Relaxed structures: R-3m Bi(01-12) on Pnma MgB4(100)

3 cells of Bi(01-12) on 2 of MgB4(100), with [2-1-10] along [010]; the film is strained by +2.9% and −3.2% in the plane and −0.1% along its normal. The learned potential PET-MAD placed the film on the substrate, for up to three pairs of terminations. DFT then relaxed up to 6 Å on each side of the interface, with the rest of the substrate held and the rest of the film rigid, and the same atoms of each slab alone.

The interface (B128Bi24Mg32), relaxed in r2SCAN+rVV10:
184
Lattice="4.3772 0 0 0 14.7863 0 0 0 46.08" pbc="T T F"
B 1.09 2.844 6.692
B 0.278 4.248 6.722
B 1.903 4.247 6.722
Mg 1.097 6.394 6.69
B 1.09 10.237 6.692
B 0.278 11.641 6.722
B 1.903 11.64 6.722
Mg 1.097 13.787 6.69
B 1.095 1.242 7.182
B 3.278 5.044 7.155
B 1.095 8.635 7.182
B 3.278 12.437 7.155
B 2.45 0.55 7.94
B 4.116 0.55 7.942
Mg 3.281 2.72 7.908
B 2.45 7.943 7.94
B 4.116 7.943 7.942
Mg 3.281 10.113 7.908
B 3.282 6.383 8.23
B 3.282 13.776 8.23
B 1.093 1.083 9.007
Mg 1.096 4.648 8.991
B 1.093 8.476 9.007
Mg 1.096 12.041 8.991
B 0.253 6.909 9.316
B 1.933 6.907 9.314
B 0.253 14.302 9.316
B 1.933 14.301 9.314
B 1.094 2.531 9.875
B 1.094 9.924 9.875
B 3.281 6.222 10.088
B 3.281 13.615 10.088
B 2.449 3.225 10.599
B 4.116 3.225 10.599
B 2.449 10.619 10.599
B 4.116 10.618 10.599
Mg 3.283 1.026 11.1
B 3.283 4.789 11.058
Mg 3.283 8.419 11.1
B 3.283 12.182 11.058
B 1.094 2.604 11.63
Mg 1.094 6.367 11.587
B 1.094 9.998 11.63
Mg 1.094 13.76 11.587
B 0.254 4.16 12.074
B 1.934 4.16 12.074
B 0.254 11.553 12.074
B 1.934 11.553 12.074
B 1.094 1.126 12.55
B 1.094 8.52 12.55
B 3.283 4.823 12.871
B 3.283 12.216 12.871
B 2.443 0.464 13.347
B 4.123 0.464 13.347
B 2.443 7.857 13.347
B 4.123 7.857 13.347
Mg 3.283 2.671 13.834
B 3.283 6.301 13.791
Mg 3.283 10.064 13.834
B 3.283 13.694 13.791
Mg 1.094 4.722 14.321
Mg 1.094 12.116 14.321
B 1.094 1.092 14.363
B 1.094 8.485 14.363
B 0.254 6.929 14.807
B 1.934 6.929 14.807
B 0.254 14.323 14.807
B 1.934 14.323 14.807
B 1.094 2.57 15.284
B 1.094 9.963 15.284
B 3.283 6.267 15.605
B 3.283 13.66 15.605
B 2.443 3.233 16.081
B 4.123 3.233 16.081
B 2.443 10.626 16.081
B 4.123 10.626 16.081
B 3.283 4.789 16.525
B 3.283 12.182 16.525
Mg 3.283 1.026 16.567
Mg 3.283 8.419 16.567
B 1.094 2.604 17.097
Mg 1.094 6.367 17.055
B 1.094 9.998 17.097
Mg 1.094 13.76 17.055
B 0.254 4.16 17.541
B 1.934 4.16 17.541
B 0.254 11.553 17.541
B 1.934 11.553 17.541
B 1.094 1.126 18.017
B 1.094 8.52 18.017
B 3.283 4.823 18.338
B 3.283 12.216 18.338
B 2.443 0.464 18.815
B 4.123 0.464 18.815
B 2.443 7.857 18.815
B 4.123 7.857 18.815
Mg 3.283 2.671 19.301
B 3.283 6.301 19.259
Mg 3.283 10.064 19.301
B 3.283 13.694 19.259
B 1.094 1.092 19.831
Mg 1.094 4.722 19.788
B 1.094 8.485 19.831
Mg 1.094 12.116 19.788
B 0.254 6.929 20.275
B 1.934 6.929 20.275
B 0.254 14.323 20.275
B 1.934 14.323 20.275
B 1.094 2.57 20.751
B 1.094 9.963 20.751
B 3.283 6.267 21.072
B 3.283 13.66 21.072
B 2.443 3.233 21.548
B 4.123 3.233 21.548
B 2.443 10.626 21.548
B 4.123 10.626 21.548
Mg 3.283 1.026 22.035
B 3.283 4.789 21.992
Mg 3.283 8.419 22.035
B 3.283 12.182 21.992
B 1.095 2.631 22.582
B 1.093 10.023 22.581
Mg 1.089 6.336 22.749
Mg 1.1 13.729 22.752
B 0.253 4.179 22.996
B 1.93 4.183 22.992
B 0.261 11.575 22.993
B 1.937 11.57 22.997
B 1.1 1.198 23.547
B 1.088 8.594 23.559
B 3.28 4.865 23.753
B 3.287 12.254 23.752
B 2.448 0.497 24.324
B 4.132 0.502 24.328
B 2.433 7.903 24.346
B 4.12 7.894 24.341
B 3.291 13.701 24.638
Mg 3.235 2.79 24.696
B 3.276 6.307 24.651
Mg 3.362 10.197 24.706
B 1.108 1.057 25.388
B 1.079 8.457 25.409
B 0.253 6.864 25.694
B 1.925 6.862 25.687
B 0.265 14.255 25.672
B 1.939 14.256 25.678
B 3.289 13.538 26.449
B 1.114 2.376 26.511
B 3.283 6.138 26.468
B 1.076 9.767 26.553
Mg 1.109 4.967 26.723
Mg 1.082 12.373 26.715
B 4.109 3.111 26.985
B 2.462 10.51 27
B 2.496 3.102 27.068
B 3.299 4.542 27.122
B 4.071 10.497 27.137
B 3.269 11.942 27.118
Mg 3.322 0.934 27.223
Mg 3.257 8.325 27.205
Bi 2.214 12.449 29.894
Bi 2.106 2.677 30.008
Bi 4.304 4.769 29.969
Bi 2.158 7.549 30.017
Bi 0.017 9.679 30.012
Bi 0.024 14.563 29.967
Bi 4.353 0.178 33.06
Bi 2.168 2.292 33.091
Bi 4.335 5.097 33.114
Bi 2.158 7.204 33.137
Bi 4.338 10.044 33.138
Bi 2.175 12.136 33.065
Bi 2.158 2.628 36.471
Bi 4.346 4.737 36.484
Bi 2.158 7.557 36.471
Bi 4.346 9.666 36.484
Bi 2.158 12.486 36.471
Bi 4.346 14.594 36.484
Bi 2.155 2.289 39.526
Bi 2.155 7.218 39.526
Bi 2.155 12.146 39.526
Bi 4.345 0.226 39.563
Bi 4.345 5.155 39.563
Bi 4.345 10.084 39.563

The strained slab of R-3m Bi(01-12) alone (Bi24), relaxed in r2SCAN+rVV10:
24
Lattice="4.3772 0 0 0 14.7863 0 0 0 23.04" pbc="T T F"
Bi 2.186 2.547 6.751
Bi 4.375 4.611 6.802
Bi 2.186 7.476 6.751
Bi 4.375 9.539 6.802
Bi 2.187 12.404 6.751
Bi 4.375 14.468 6.802
Bi 2.188 2.172 9.81
Bi 2.188 7.101 9.81
Bi 2.188 12.029 9.81
Bi 4.377 0.066 9.86
Bi 4.377 4.994 9.86
Bi 4.377 9.923 9.86
Bi 2.193 2.568 13.24
Bi 2.193 7.497 13.24
Bi 2.193 12.425 13.24
Bi 0.004 4.676 13.254
Bi 0.004 9.605 13.254
Bi 0.004 14.534 13.254
Bi 0.003 0.166 16.332
Bi 2.19 2.228 16.295
Bi 0.003 5.094 16.332
Bi 2.19 7.157 16.295
Bi 0.003 10.023 16.332
Bi 2.19 12.086 16.295
